Relaxed surfaces of BiZr36Ni11N12 (Pmm2)

Miller indices refer to the conventional cell with roughly a = 10.0 Å, b = 8.8 Å, c = 11.2 Å. A slab's termination, or an adsorbate's site, needn't be the most stable one. Unless it was free, the lattice is the bulk crystal's, which may come from another functional.

A (101) slab (2 Bi, 24 N, 22 Ni and 72 Zr atoms), relaxed in r2SCAN with the first 40 atoms held:
120
Lattice="8.8256 0 0 0 14.987 0 0 0 28.6715" pbc="T T F"
Ni 0 3.236 12.471
Ni 0 10.729 12.493
Zr 0 0.575 12.577
Zr 0 8.033 12.608
Zr 1.776 12.801 12.69
Zr 7.05 12.801 12.69
Zr 1.686 5.29 12.862
Zr 7.14 5.29 12.862
N 2.186 0.014 13.077
N 6.639 0.014 13.077
N 2.217 7.491 13.092
N 6.608 7.491 13.092
Zr 2.759 2.223 13.334
Zr 6.067 2.223 13.334
Zr 2.745 9.687 13.354
Zr 6.08 9.687 13.354
Zr 4.413 6.952 13.573
Zr 4.413 14.442 13.576
Ni 4.413 4.3 13.725
Ni 4.413 11.763 13.726
Ni 0 5.415 14.945
Bi 0 12.861 14.988
Zr 0 2.785 15.081
Zr 0 10.019 15.143
Zr 1.776 0.15 15.307
Zr 7.05 0.15 15.307
Zr 1.686 7.471 15.305
Zr 7.14 7.471 15.305
N 2.206 2.265 15.57
N 6.62 2.265 15.57
N 2.222 9.684 15.593
N 6.603 9.684 15.593
Zr 2.749 4.429 15.826
Zr 6.077 4.429 15.826
Zr 2.759 11.885 15.859
Zr 6.067 11.885 15.859
Zr 4.413 1.716 16.059
Zr 4.413 9.168 16.066
Ni 4.413 6.502 16.191
Ni 4.413 13.991 16.221
Bi 0 6.129 6.874
Ni 0 13.727 7.715
Zr 0 3.395 7.828
Zr 0 11.118 7.816
Zr 1.715 0.831 8.014
Zr 7.111 0.831 8.014
Zr 1.656 8.455 8.056
Zr 7.169 8.455 8.056
N 2.203 2.991 8.168
N 6.622 2.991 8.168
N 2.195 10.541 8.152
N 6.63 10.541 8.152
Zr 2.712 5.19 8.467
Zr 6.114 5.19 8.467
Zr 2.744 12.705 8.464
Zr 6.081 12.705 8.464
Zr 4.413 2.528 8.706
Zr 4.413 10.013 8.698
Ni 4.413 14.799 8.713
Ni 4.413 7.306 8.751
Ni 0 0.928 9.862
Ni 0 8.48 9.959
Zr 0 5.753 10.128
Zr 0 13.257 10.119
Zr 1.661 3.043 10.432
Zr 7.164 3.043 10.432
Zr 1.672 10.554 10.437
Zr 7.153 10.554 10.437
N 2.221 5.24 10.624
N 6.605 5.24 10.624
N 2.233 12.761 10.572
N 6.593 12.761 10.572
Zr 2.759 0.002 10.856
Zr 6.067 0.002 10.856
Zr 2.744 7.46 10.868
Zr 6.082 7.46 10.868
Zr 4.413 4.698 11.109
Zr 4.413 12.181 11.085
Ni 4.413 2.045 11.239
Ni 4.413 9.503 11.26
Ni 0 0.169 17.41
Ni 0 7.663 17.398
Zr 0 5.021 17.54
Zr 1.667 2.243 17.795
Zr 7.159 2.243 17.795
Zr 1.67 9.692 17.827
Zr 7.155 9.692 17.827
Zr 0 12.429 17.799
N 2.184 4.46 18.034
N 6.642 4.46 18.034
N 2.205 11.915 18.079
N 6.621 11.915 18.079
Zr 2.75 6.668 18.247
Zr 6.075 6.668 18.247
Zr 2.739 14.15 18.257
Zr 6.087 14.15 18.257
Zr 4.413 3.967 18.489
Zr 4.413 11.437 18.509
Ni 4.413 1.266 18.786
Ni 4.413 8.767 18.802
Ni 0 2.367 19.921
Zr 0 7.176 19.982
Ni 0 9.89 19.965
Zr 0 14.655 19.981
Zr 1.68 4.484 20.166
Zr 7.146 4.484 20.166
Zr 1.722 11.956 20.244
Zr 7.103 11.956 20.244
N 2.215 6.638 20.531
N 6.61 6.638 20.531
N 2.226 14.147 20.544
N 6.6 14.147 20.544
Zr 2.743 1.305 20.655
Zr 6.083 1.305 20.655
Zr 2.745 8.777 20.684
Zr 6.081 8.777 20.684
Ni 4.413 3.432 20.884
Zr 4.413 6.084 20.859
Ni 4.413 10.928 20.925
Zr 4.413 13.594 20.877

A (101) slab (2 Bi, 24 N, 22 Ni and 72 Zr atoms), relaxed in r2SCAN with the first 40 atoms held:
120
Lattice="8.8256 0 0 0 14.987 0 0 0 28.7238" pbc="T T F"
Ni 0 5.415 12.503
Bi 0 12.861 12.545
Zr 0 2.785 12.638
Zr 0 10.019 12.7
Zr 1.776 0.15 12.864
Zr 7.05 0.15 12.864
Zr 1.686 7.471 12.862
Zr 7.14 7.471 12.862
N 2.206 2.265 13.127
N 6.62 2.265 13.127
N 2.222 9.684 13.15
N 6.603 9.684 13.15
Zr 2.749 4.429 13.383
Zr 6.077 4.429 13.383
Zr 2.759 11.885 13.416
Zr 6.067 11.885 13.416
Zr 4.413 1.716 13.616
Zr 4.413 9.168 13.623
Ni 4.413 6.502 13.748
Ni 4.413 13.991 13.778
Ni 0 0.112 14.945
Ni 0 7.627 14.947
Zr 0 4.983 15.1
Zr 1.655 2.228 15.347
Zr 7.171 2.228 15.347
Zr 1.661 9.693 15.372
Zr 7.165 9.693 15.372
Zr 0 12.385 15.351
N 2.206 4.438 15.562
N 6.62 4.438 15.562
N 2.222 11.901 15.633
N 6.603 11.901 15.633
Zr 2.759 6.655 15.856
Zr 6.067 6.655 15.856
Zr 2.745 14.126 15.883
Zr 6.08 14.126 15.883
Zr 4.413 3.89 16.051
Zr 4.413 11.373 16.093
Ni 4.413 8.721 16.241
Ni 4.413 1.2 16.266
Ni 0 1.014 7.809
Zr 0 5.845 7.823
Ni 0 8.488 7.811
Zr 0 13.339 7.755
Zr 1.666 3.146 8.011
Zr 7.159 3.146 8.011
Zr 1.663 10.603 7.999
Zr 7.163 10.603 7.999
N 2.182 12.773 8.077
N 6.644 12.773 8.077
N 2.187 5.288 8.163
N 6.639 5.288 8.163
Zr 2.739 7.448 8.529
Zr 6.087 7.448 8.529
Zr 2.746 14.978 8.485
Zr 6.08 14.978 8.485
Zr 4.413 12.283 8.62
Zr 4.413 4.766 8.697
Ni 4.413 2.089 8.758
Ni 4.413 9.582 8.812
Ni 0 3.134 9.888
Ni 0 10.624 9.879
Zr 0 0.481 10.18
Zr 0 7.959 10.218
Zr 1.782 12.755 10.287
Zr 7.043 12.755 10.287
Zr 1.66 5.252 10.442
Zr 7.165 5.252 10.442
N 2.217 14.978 10.633
N 6.608 14.978 10.633
N 2.234 7.458 10.655
N 6.591 7.458 10.655
Zr 2.75 2.224 10.876
Zr 6.075 2.224 10.876
Zr 2.729 9.685 10.907
Zr 6.097 9.685 10.907
Zr 4.413 6.9 11.153
Ni 4.413 11.713 11.208
Zr 4.413 14.391 11.154
Ni 4.413 4.257 11.258
Ni 0 2.398 17.454
Zr 0 7.293 17.523
Ni 0 9.947 17.481
Zr 0 14.685 17.559
Zr 1.654 4.462 17.802
Zr 7.172 4.462 17.802
Zr 1.695 11.934 17.869
Zr 7.13 11.934 17.869
N 2.17 6.681 18.058
N 6.656 6.681 18.058
N 2.193 14.16 18.084
N 6.633 14.16 18.084
Zr 2.74 1.38 18.269
Zr 6.086 1.38 18.269
Zr 2.755 8.907 18.263
Zr 6.07 8.907 18.263
Zr 4.413 6.169 18.523
Zr 4.413 13.661 18.529
Ni 4.413 3.482 18.773
Ni 4.413 11.005 18.836
Zr 0 1.788 20.008
Zr 0 9.418 20.026
Ni 0 12.066 19.957
Zr 1.728 6.815 20.18
Zr 7.097 6.815 20.18
Zr 1.68 14.162 20.213
Zr 7.146 14.162 20.213
N 2.243 1.328 20.529
N 6.583 1.328 20.529
N 2.226 8.9 20.568
N 6.6 8.9 20.568
Zr 2.797 3.468 20.693
Zr 6.029 3.468 20.693
Zr 2.744 11.032 20.716
Zr 6.081 11.032 20.716
Zr 4.413 0.791 20.903
Ni 4.413 5.695 20.923
Zr 4.413 8.346 20.89
Ni 4.413 13.147 20.933
Bi 0 4.549 21.099

A (011) slab (2 Bi, 24 N, 22 Ni and 72 Zr atoms), relaxed in r2SCAN with the first 48 atoms held:
120
Lattice="9.9806 0 0 0 14.2439 0 0 0 28.0612" pbc="T T F"
Zr 0 7.023 11.838
Zr 3.333 7.009 11.809
Zr 6.648 7.009 11.809
N 0 1.34 12.296
N 3.358 1.337 12.269
N 6.622 1.337 12.269
Ni 1.673 4.955 12.312
Ni 4.99 4.969 12.324
Ni 8.308 4.955 12.312
N 1.664 8.505 12.325
N 4.99 8.485 12.302
N 8.316 8.505 12.325
Ni 1.694 12.025 12.272
Ni 4.99 12.043 12.286
Ni 8.287 12.025 12.272
Zr 0 10.009 12.796
Zr 3.353 9.983 12.808
Zr 6.628 9.983 12.808
Zr 1.754 2.172 13.475
Zr 8.227 2.172 13.475
Zr 0 13.639 13.546
Zr 4.99 2.178 13.634
Zr 3.34 13.654 13.557
Zr 6.641 13.654 13.557
Zr 3.333 4.942 14.427
Zr 6.648 4.942 14.427
Zr 0 4.973 14.435
Zr 1.655 7.697 14.478
Zr 4.99 7.691 14.473
Zr 8.325 7.697 14.478
Zr 1.663 11.36 15.262
Zr 4.99 11.378 15.263
Zr 8.318 11.36 15.262
Ni 3.281 2.181 15.745
Ni 6.699 2.181 15.745
N 4.99 5.764 15.749
N 3.358 12.847 15.732
N 6.622 12.847 15.732
N 0 12.874 15.728
Bi 0 2.237 15.789
N 1.664 5.791 15.763
N 8.316 5.791 15.763
Ni 0 9.327 15.764
Ni 3.337 9.324 15.761
Ni 6.644 9.324 15.761
Zr 4.99 0.127 16.232
Zr 1.754 14.215 16.263
Zr 8.227 14.215 16.263
Zr 0 10.644 7.589
Zr 3.325 10.437 7.701
Zr 6.655 10.437 7.701
Zr 4.99 13.19 7.702
Zr 1.671 13.262 7.722
Zr 8.31 13.262 7.722
Bi 0 7.772 7.912
Zr 1.656 2.638 8.415
Zr 8.324 2.638 8.415
Zr 4.99 2.671 8.392
Ni 0 0.578 8.844
Ni 3.357 0.578 8.83
Ni 6.624 0.578 8.83
N 0 4.095 8.812
N 3.321 4.123 8.78
N 6.659 4.123 8.78
N 4.99 11.243 8.846
N 1.661 11.269 8.839
N 8.319 11.269 8.839
Ni 3.43 7.813 8.954
Ni 6.551 7.813 8.954
Zr 1.71 5.543 9.31
Zr 8.271 5.543 9.31
Zr 4.99 5.604 9.348
Zr 1.663 9.327 10.173
Zr 4.99 9.345 10.189
Zr 8.318 9.327 10.173
Zr 0 12.067 10.214
Zr 3.325 12.086 10.194
Zr 6.655 12.086 10.194
Zr 1.663 0.543 10.93
Zr 8.317 0.543 10.93
Zr 4.99 0.557 10.946
Zr 0 3.324 11.033
Zr 3.343 3.309 11.003
Zr 6.638 3.309 11.003
Zr 4.99 3.804 17.025
Zr 0 6.603 17.122
Zr 3.356 6.601 17.093
Zr 6.625 6.601 17.093
Zr 1.783 3.981 17.169
Zr 8.197 3.981 17.169
Zr 1.664 9.29 17.854
Zr 4.99 9.284 17.856
Zr 8.317 9.29 17.854
Zr 3.341 12.024 17.885
Zr 6.64 12.024 17.885
Zr 0 12.053 17.881
Zr 0 1.545 18.75
Zr 3.329 1.535 18.747
Zr 6.652 1.535 18.747
Ni 4.99 13.547 19.124
Ni 1.665 13.555 19.11
Ni 8.316 13.555 19.11
Ni 1.69 6.566 19.208
Ni 4.99 6.579 19.214
Ni 8.291 6.566 19.208
N 0 10.137 19.208
N 3.327 10.12 19.21
N 6.654 10.12 19.21
N 1.664 3.013 19.31
N 4.99 3.004 19.287
N 8.317 3.013 19.31
Zr 0 4.494 19.674
Zr 3.36 4.482 19.691
Zr 6.621 4.482 19.691
Zr 0 8.154 20.317
Zr 3.328 8.17 20.344
Zr 6.653 8.17 20.344
Zr 1.666 10.942 20.346
Zr 8.315 10.942 20.346
Zr 4.99 10.942 20.353

A (010) slab (2 Bi, 24 N, 22 Ni and 72 Zr atoms), relaxed in r2SCAN with the first 60 atoms held:
120
Lattice="9.9806 0 0 0 11.1802 0 0 0 30.9961" pbc="T T F"
Zr 3.333 4.129 11.925
Zr 6.648 4.129 11.925
Zr 0 4.158 11.912
Zr 1.663 9.684 11.912
Zr 4.99 9.698 11.922
Zr 8.318 9.684 11.912
N 1.664 5.623 12.448
N 8.316 5.623 12.448
N 4.99 5.594 12.453
N 3.358 11.143 12.465
N 6.622 11.143 12.465
N 0 11.161 12.484
Zr 1.754 1.365 12.895
Zr 8.227 1.365 12.895
Zr 4.99 1.468 13.015
Zr 0 7.096 13.01
Zr 3.353 7.082 12.984
Zr 6.628 7.082 12.984
Ni 3.281 2.779 14.67
Ni 6.699 2.779 14.67
Bi 0 2.85 14.67
Zr 4.99 4.866 14.67
Zr 1.777 5.074 14.67
Zr 8.204 5.074 14.67
Ni 1.694 8.354 14.67
Ni 4.99 8.377 14.67
Ni 8.287 8.354 14.67
Zr 0 10.409 14.67
Zr 3.34 10.428 14.67
Zr 6.641 10.428 14.67
Zr 4.99 1.468 16.326
Zr 0 7.096 16.331
Zr 1.754 1.365 16.446
Zr 8.227 1.365 16.446
Zr 3.353 7.082 16.357
Zr 6.628 7.082 16.357
N 1.664 5.623 16.893
N 4.99 5.594 16.888
N 8.316 5.623 16.893
N 3.358 11.143 16.876
N 6.622 11.143 16.876
N 0 11.161 16.857
Zr 3.333 4.129 17.416
Zr 6.648 4.129 17.416
Zr 0 4.158 17.429
Zr 1.663 9.684 17.429
Zr 4.99 9.698 17.419
Zr 8.318 9.684 17.429
Zr 0 0.73 19.083
Zr 3.358 0.697 19.083
Zr 6.622 0.697 19.083
Ni 1.673 2.829 19.083
Ni 4.99 2.847 19.083
Ni 8.308 2.829 19.083
Zr 1.655 6.323 19.083
Zr 4.99 6.316 19.083
Zr 8.325 6.323 19.083
Ni 0 8.4 19.083
Ni 3.337 8.395 19.083
Ni 6.644 8.395 19.083
Zr 1.666 1.535 7.723
Zr 4.99 1.533 7.703
Zr 8.315 1.535 7.723
Zr 0 7.129 7.705
Zr 3.326 7.12 7.706
Zr 6.655 7.12 7.706
N 0 0.17 8.021
N 3.326 0.167 8.001
N 6.655 0.167 8.001
N 1.663 5.761 8.021
N 4.99 5.755 8.02
N 8.317 5.761 8.021
Zr 0 4.268 8.547
Zr 1.663 9.846 8.527
Zr 4.99 9.848 8.523
Zr 8.318 9.846 8.527
Zr 3.325 4.255 8.552
Zr 6.655 4.255 8.552
Ni 1.645 2.925 10.145
Ni 4.99 2.932 10.144
Ni 8.335 2.925 10.145
Ni 0 8.506 10.14
Ni 3.332 8.504 10.121
Ni 6.649 8.504 10.121
Zr 3.345 0.748 10.297
Zr 6.636 0.748 10.297
Zr 0 0.755 10.319
Zr 1.663 6.371 10.311
Zr 4.99 6.362 10.305
Zr 8.318 6.371 10.311
Zr 3.318 4.121 20.744
Zr 6.662 4.121 20.744
Zr 1.666 9.698 20.723
Zr 4.99 9.718 20.747
Zr 8.315 9.698 20.723
Zr 0 4.121 20.778
N 1.659 5.611 21.24
N 4.99 5.588 21.24
N 8.322 5.611 21.24
N 0 11.174 21.275
N 3.341 11.172 21.267
N 6.639 11.172 21.267
Zr 1.705 1.403 21.781
Zr 8.276 1.403 21.781
Zr 0 7.133 21.81
Zr 3.359 7.114 21.771
Zr 6.622 7.114 21.771
Zr 4.99 1.502 21.86
Ni 3.195 3.025 23.216
Ni 6.786 3.025 23.216
Zr 4.99 4.937 23.322
Ni 1.708 8.431 23.306
Ni 8.273 8.431 23.306
Ni 4.99 8.479 23.309
Zr 0 10.381 23.335
Zr 1.716 5.203 23.357
Zr 8.264 5.203 23.357
Zr 3.335 10.447 23.35
Zr 6.646 10.447 23.35
Bi 0 2.732 23.972
